Relaxed structures from a DFT study of these cases:
- MoCl5 adsorbed on a full inhibitor layer of butanethiol (bound by BuSH + OH* → C4H9S* + H2O; 4.1 per nm²) on amorphous MoO3 with 4.1 OH per nm² (a model of molybdenum's native oxide)
- the reaction [C4H9S]* + MoCl5 → Cl* + [C4H9S]MoCl4 at a full inhibitor layer of butanethiol (bound by BuSH + OH* → C4H9S* + H2O; 4.1 per nm²) on amorphous MoO3 with 4.1 OH per nm² (a model of molybdenum's native oxide)
- the reaction MoCl5 → MoCl4* + Cl* at a full inhibitor layer of butanethiol (bound by BuSH + OH* → C4H9S* + H2O; 4.1 per nm²) on amorphous MoO3 with 4.1 OH per nm² (a model of molybdenum's native oxide)
- MoCl5 adsorbed on a full inhibitor layer of butanethiol (bound by BuSH + OH* → C4H9S* + H2O; 4.1 per nm²), less one molecule per cell, on amorphous MoO3 with 4.1 OH per nm² (a model of molybdenum's native oxide)
- the reaction O-H* + MoCl5 → O-MoCl4* + HCl at a full inhibitor layer of butanethiol (bound by BuSH + OH* → C4H9S* + H2O; 4.1 per nm²), less one molecule per cell, on amorphous MoO3 with 4.1 OH per nm² (a model of molybdenum's native oxide)
- the reaction [C4H9S]* + MoCl5 → Cl* + [C4H9S]MoCl4 at a full inhibitor layer of butanethiol (bound by BuSH + OH* → C4H9S* + H2O; 4.1 per nm²), less one molecule per cell, on amorphous MoO3 with 4.1 OH per nm² (a model of molybdenum's native oxide)
- the reaction MoCl5 → MoCl4* + Cl* at a full inhibitor layer of butanethiol (bound by BuSH + OH* → C4H9S* + H2O; 4.1 per nm²), less one molecule per cell, on amorphous MoO3 with 4.1 OH per nm² (a model of molybdenum's native oxide)

They can include metastable forms and reference structures, such as a clean host or a free molecule. Learned potentials proposed many of the starting structures, and made any amorphous part.

A slab (C20Cl5H46Mo25O70S5, net moment 1 μB), relaxed in r2SCAN+rVV10 with the first 43 atoms held:
171
Lattice="13 0 0 -6.5 11.2583 0 0 0 30" pbc="T T F"
O -2.151 4.494 6
O -0.95 9.185 7.229
O 8.567 1.091 7.396
Mo -2.117 4.834 7.626
O -1.539 6.527 7.747
O 6.435 5.624 7.984
O 9.152 5.327 8.115
O -0.499 4.087 8.322
O 10.257 3.019 8.43
O 5.813 8.746 8.506
O 2.169 2.164 8.592
O 3.189 4.625 8.637
Mo -1.074 8.255 8.609
O 0.763 7.199 8.722
Mo 8.963 1.84 8.828
O 2.924 8.847 8.979
O 7.749 3.328 9.081
Mo 7.602 5.463 9.164
O -2.623 8.65 9.317
O 4.824 2.537 9.488
Mo 2.947 3.269 9.6
O 0.022 9.267 9.84
O 9.829 0.616 9.915
O -0.38 1.605 9.937
O 7.693 7.056 9.885
Mo 1.635 8.255 9.87
Mo -0.291 3.282 9.985
O -5.095 9.765 10.029
O 7.378 1.193 10.089
Mo 6.277 8.704 10.109
O -2.503 11.09 10.23
Mo 6.331 2.698 10.397
O 1.331 3.843 10.587
O 6.424 4.612 10.554
O -1.199 6.78 10.633
O 5.244 7.024 10.683
O 5.21 9.742 10.908
Mo -3.538 9.984 10.949
O 9.081 5.018 10.977
O -1.529 3.874 11.064
O 2.178 7.141 11.236
O 3.85 4.557 11.278
O 2.118 9.838 11.312
O 3 2.057 11.456
Mo 9.015 0.25 11.629
O 9.081 2.447 11.721
Mo 4.894 5.768 11.894
O -2.703 8.593 11.958
O 5.989 2.455 12.058
Mo -1.512 7.228 12.25
Mo 9.668 4.047 12.288
O 7.352 8.32 12.409
O -4.102 10.883 12.354
O 10.303 0.189 12.692
O 0.131 7.73 12.796
O 7.527 0.499 12.879
O 0.771 1.933 12.996
O -2.149 5.747 12.951
Mo 2.703 1.68 13.133
O 6.12 5.113 13.062
O 3.919 6.668 13.096
Mo 1.955 7.074 13.244
O 4.544 0.838 13.496
O 11.085 3.111 13.542
O 8.583 4.405 13.605
O 3.175 3.097 13.905
O 1.477 5.603 13.917
Mo 6.235 1.192 13.951
Mo 7.239 8.428 14.131
Mo -0.548 2.23 14.25
O -1.945 8.075 14.366
O 2.189 8.209 14.476
O 5.838 9.426 14.541
O 6.598 2.841 14.609
O 7.028 6.785 14.774
O 2.193 0.672 14.884
Mo 6.749 4.79 14.882
O 11.913 0.712 15.017
O -4.303 8.994 15.024
O 6.361 0.238 15.363
O 0.145 3.168 15.461
O 5.317 4.89 15.727
O 3.205 10.656 15.818
H -1.577 10.856 15.917
Mo -2.466 8.337 15.968
O -2.408 10.367 16.146
Mo 4.826 10.385 16.111
O 7.974 4.804 16.218
H 3.147 5.929 16.185
O -3.066 6.708 16.452
Mo -4.358 11.116 16.493
H 7.48 2.215 16.554
H 2.466 3.549 16.676
S 4.646 8.142 16.718
O -6.051 10.642 16.675
H 1.51 5.823 16.78
Cl -0.466 8.24 16.989
S 9.712 2.677 17.145
C 2.556 5.681 17.072
H 2.339 8.475 17.18
H 8.228 0.878 17.419
C 8.058 1.958 17.441
C 2.824 4.234 17.446
Mo 9.55 4.986 17.39
S -1.13 4.955 17.479
O 2.391 1.076 17.626
H 3.896 4.067 17.571
H 5.404 2.238 17.708
H 7.805 7.225 17.782
C 3.161 8.064 17.772
H 0.449 3.305 17.958
H 6.877 8.69 18.01
S -3.794 9.15 18.025
C 2.915 6.631 18.209
S 4.455 11.233 18.243
H -1.188 2.775 18.404
H 2.352 3.967 18.395
C 7.744 8.142 18.373
C -0.461 3.59 18.486
H 5.831 0.806 18.627
C 5.863 1.901 18.647
H 3.336 8.739 18.619
C 7.313 2.384 18.69
H 3.804 6.263 18.733
H 0.134 0.762 18.802
H 7.308 3.474 18.775
O 8.955 5.189 18.939
H 2.11 6.651 18.955
H 6.451 10.311 19.179
C 12.467 0.026 19.255
O 0.907 10.003 19.25
H 6.338 6.137 19.446
H 7.817 2.002 19.584
H 4.021 2.091 19.775
C 5.057 2.431 19.824
H 5.053 3.525 19.827
H 5.466 7.618 19.798
C -0.186 3.923 19.943
C 7.606 7.822 19.854
H 0.475 4.794 20.01
C 6.333 7.017 20.1
H 8.48 7.262 20.198
Cl -0.713 7.507 20.342
H 0.383 3.079 20.354
H -1.942 5.059 20.434
H 7.582 8.751 20.436
H 10.854 3.337 20.616
C 12.143 0.358 20.703
Mo 0.369 9.509 20.738
H 11.636 1.326 20.762
H 5.481 2.093 20.772
C -1.435 4.157 20.781
Cl -1.741 10.408 20.944
H 3.833 10.481 20.915
H 0.103 0.479 21.219
H 5.287 9.577 21.282
C 4.809 10.556 21.405
C 6.184 6.58 21.55
Cl 2.096 8.219 21.585
H 5.255 6.028 21.702
H 7.013 5.935 21.847
H 6.173 7.442 22.223
Cl 1.088 11.182 22.156
C -1.111 4.282 22.262
H -0.416 5.107 22.436
H -0.644 3.369 22.641
H -2.008 4.47 22.853
C 4.613 10.856 22.883
H 10.638 0.571 23.023
H 3.976 10.107 23.355
H 5.57 10.872 23.411

A slab (C16ClH37Mo24O70S4), relaxed in r2SCAN+rVV10 with the first 43 atoms held:
152
Lattice="13 0 0 -6.5 11.2583 0 0 0 30" pbc="T T F"
O -2.151 4.494 6
O -0.95 9.185 7.229
O 8.567 1.091 7.396
Mo -2.117 4.834 7.626
O -1.539 6.527 7.747
O 6.435 5.624 7.984
O 9.152 5.327 8.115
O -0.499 4.087 8.322
O 10.257 3.019 8.43
O 5.813 8.746 8.506
O 2.169 2.164 8.592
O 3.189 4.625 8.637
Mo -1.074 8.255 8.609
O 0.763 7.199 8.722
Mo 8.963 1.84 8.828
O 2.924 8.847 8.979
O 7.749 3.328 9.081
Mo 7.602 5.463 9.164
O -2.623 8.65 9.317
O 4.824 2.537 9.488
Mo 2.947 3.269 9.6
O 0.022 9.267 9.84
O 9.829 0.616 9.915
O -0.38 1.605 9.937
O 7.693 7.056 9.885
Mo 1.635 8.255 9.87
Mo -0.291 3.282 9.985
O -5.095 9.765 10.029
O 7.378 1.193 10.089
Mo 6.277 8.704 10.109
O -2.503 11.09 10.23
Mo 6.331 2.698 10.397
O 1.331 3.843 10.587
O 6.424 4.612 10.554
O -1.199 6.78 10.633
O 5.244 7.024 10.683
O 5.21 9.742 10.908
Mo -3.538 9.984 10.949
O 9.081 5.018 10.977
O -1.529 3.874 11.064
O 2.178 7.141 11.236
O 3.85 4.557 11.278
O 2.118 9.838 11.312
O 3.013 2.055 11.457
Mo 9.009 0.251 11.631
O 9.061 2.452 11.715
Mo 4.894 5.77 11.885
O -2.696 8.587 11.978
O 5.981 2.451 12.056
Mo 9.669 4.045 12.281
Mo -1.493 7.228 12.258
O 7.257 8.262 12.304
O -4.093 10.895 12.355
O 10.289 0.198 12.705
O 0.175 7.752 12.725
O 7.511 0.489 12.874
O -2.118 5.729 12.941
O 0.821 2.011 13.029
O 6.141 5.093 13.038
Mo 2.759 1.724 13.145
O 3.935 6.67 13.092
Mo 1.961 7.113 13.236
O 11.063 3.013 13.498
O 4.533 0.827 13.559
O 8.605 4.405 13.616
O 3.267 3.164 13.844
O 1.498 5.655 13.947
Mo 6.247 1.167 13.991
Mo 7.241 8.392 14.031
Mo -0.508 2.312 14.267
O -1.719 8 14.403
O 2.23 8.27 14.443
O 5.901 9.48 14.518
O 6.621 2.844 14.617
O 7.001 6.772 14.744
O -4.225 8.927 14.666
Mo 6.723 4.775 14.842
O 2.187 0.934 15.03
O 12.143 0.782 15.159
O 6.447 0.249 15.39
O 0.07 3.439 15.371
O 5.269 4.874 15.647
O 3.362 10.69 15.722
Mo -2.487 8.381 15.887
Mo 4.96 10.376 16.068
O 7.907 4.818 16.226
H 3.225 5.933 16.176
O -2.857 10.261 16.33
O -3.471 6.923 16.481
H 7.777 2.292 16.572
H 2.656 3.572 16.582
Mo 1.835 0.425 16.706
O -5.781 10.333 16.715
H 1.594 5.803 16.767
S 4.791 8.159 16.787
S 10.01 2.952 17.019
O -1.222 8.341 17.012
H 2.427 8.398 17.005
H -2.188 10.57 16.959
H 8.784 0.971 17.132
C 2.641 5.673 17.063
O 0.875 1.664 17.328
C 8.484 1.997 17.346
C 2.928 4.223 17.415
Mo 9.453 5.191 17.36
S -1.246 5.486 17.498
H 3.99 4.083 17.624
C 3.212 8.069 17.693
H 5.835 2.271 18.028
H -0.55 3.335 18.09
C 2.988 6.648 18.187
S 4.676 11.178 18.247
H 6.611 3.826 18.263
H 2.375 3.881 18.294
H 3.282 8.802 18.504
Cl 3.289 0.653 18.564
C -0.53 4.284 18.641
C 7.856 2.132 18.737
C 6.499 2.828 18.699
H 0.517 4.586 18.715
H 3.885 6.306 18.716
O 8.836 5.192 18.915
H 2.182 6.676 18.932
H 6.046 9.395 19.005
H 7.733 1.129 19.157
H -6.157 10.956 19.23
H 8.529 2.666 19.416
C 5.9 10.423 19.357
H -2.201 3.821 19.907
H 4.882 3.413 20.021
C -1.161 4.142 20.009
C 5.863 2.939 20.076
H -0.333 2.181 20.266
H 5.728 1.952 20.525
H -1.176 5.109 20.522
H 3.364 9.983 20.521
H 6.49 3.532 20.746
C -0.39 3.116 20.836
H 4.398 8.59 20.79
C 5.437 10.473 20.806
H 0.644 3.452 20.967
H 11.747 0.251 21.1
C 4.212 9.622 21.112
H 6.279 10.13 21.419
H 10.941 2.507 22.079
C -1.033 2.867 22.193
C 3.851 9.649 22.591
H -0.478 2.126 22.77
H -1.073 3.787 22.782
H 2.966 9.046 22.798
H 3.644 10.67 22.922
H 4.67 9.263 23.202
